Relaxed crystal structures

Ag2SnTe3 (Cc), relaxed in r2SCAN+rVV10:
{"group": "Cc", "cell": {"a": 7.777, "b": 13.664, "c": 7.821, "beta": 108.51}, "sites": [["Sn", "4a", 0, 0.0858, 0], ["Ag", "4a", -0.038, 0.4123, -0.0327], ["Ag", "4a", -0.0047, 0.7586, -0.0077], ["Te", "4a", 0.3715, 0.0856, 0.0981], ["Te", "4a", 0.3495, 0.4184, 0.1154], ["Te", "4a", 0.3676, 0.7488, 0.1208]]}

AgInTe2 (Ima2), relaxed in r2SCAN:
{"group": "Ima2", "cell": {"a": 9.213, "b": 9.171, "c": 12.937}, "sites": [["In", "4a", 0, 0, 0], ["Ag", "4a", 0, 0, 0.5167], ["In", "4b", 0.25, 0.2748, 0.2561], ["Ag", "4b", 0.25, 0.7372, 0.2646], ["Te", "4b", 0.25, 0.9969, 0.1381], ["Te", "4b", 0.25, 0.5108, 0.1282], ["Te", "8c", 0, 0.2413, 0.3839]]}

AgInTe2 (Pma2), relaxed in r2SCAN+rVV10:
{"group": "Pma2", "cell": {"a": 9.164, "b": 9.127, "c": 6.422}, "sites": [["In", "2a", 0, 0, 0], ["Ag", "2b", 0, 0.5, 0.0392], ["In", "2c", 0.25, 0.2594, 0.5174], ["Ag", "2c", 0.25, 0.7438, 0.5249], ["Te", "2c", 0.25, 0.9928, 0.2706], ["Te", "2c", 0.25, 0.5039, 0.2708], ["Te", "4d", -0.0028, 0.2577, 0.77]]}
